Relaxed point defects in AgCuCdSnSe4 (I-4)

Each is one defect in a periodic cell, named by the atoms that it adds and removes. Nearby atoms may have rearranged, and its site needn't be the most stable one. Unless it was free, the lattice is the bulk crystal's, which may come from another functional.

Se in place of one Cd atom (Ag6Cd5Cu6Se25Sn6, charge +2), loosely relaxed in r2SCAN+rVV10:
48
Lattice="2.9121 -8.7362 -6.0824 2.9121 8.7362 -6.0824 8.7362 -2.9121 6.0824" pbc="T T T"
Cu 5.846 -2.894 -9.136
Cu 5.826 2.89 -9.11
Se 4.416 -4.251 -7.713
Se 7.255 -1.54 -7.749
Se 4.443 1.55 -7.708
Cd 5.803 -5.779 -6.084
Ag 8.745 -2.933 -6.086
Se 5.785 -0.085 -6.142
Ag 2.948 -2.89 -6.027
Ag 8.685 2.844 -6.044
Se 4.288 -7.231 -4.471
Se 13.197 -4.424 -4.48
Se 10.136 -1.41 -4.469
Se 4.275 4.431 -4.474
Se 7.358 -4.413 -4.446
Se 4.25 -1.345 -4.375
Se 7.331 1.346 -4.423
Sn 5.889 -8.661 -3.079
Sn 11.63 -2.967 -3.07
Cu 8.719 -0.034 -3.06
Cu 8.753 -5.809 -3.042
Sn 5.86 -2.931 -2.993
Cu 2.866 0.057 -3.007
Sn 5.764 2.931 -3.01
Se 1.526 -1.407 -1.658
Se 10.101 1.37 -1.672
Se 7.336 4.455 -1.662
Se 10.169 -10.295 -1.645
Se 7.365 -7.169 -1.606
Se 4.328 -4.466 -1.621
Se 10.144 -4.466 -1.608
Se 7.34 -1.378 -1.596
Se 4.298 1.38 -1.594
Cd 8.777 -8.756 -0.029
Cd 2.937 -2.908 0.001
Cd 8.736 -2.935 0.026
Ag 0.036 -0.018 -0.014
Ag 5.811 -0.01 0.009
Ag 11.61 0.024 -0.033
Cd 8.713 2.906 -0.001
Se 10.29 -7.36 1.641
Se 7.174 -4.354 1.615
Se 4.459 -1.52 1.648
Se 10.25 -1.48 1.621
Se 7.18 1.516 1.62
Sn 8.731 -5.839 3.02
Cu 5.847 -2.917 3.037
Sn 8.726 0.03 3.044
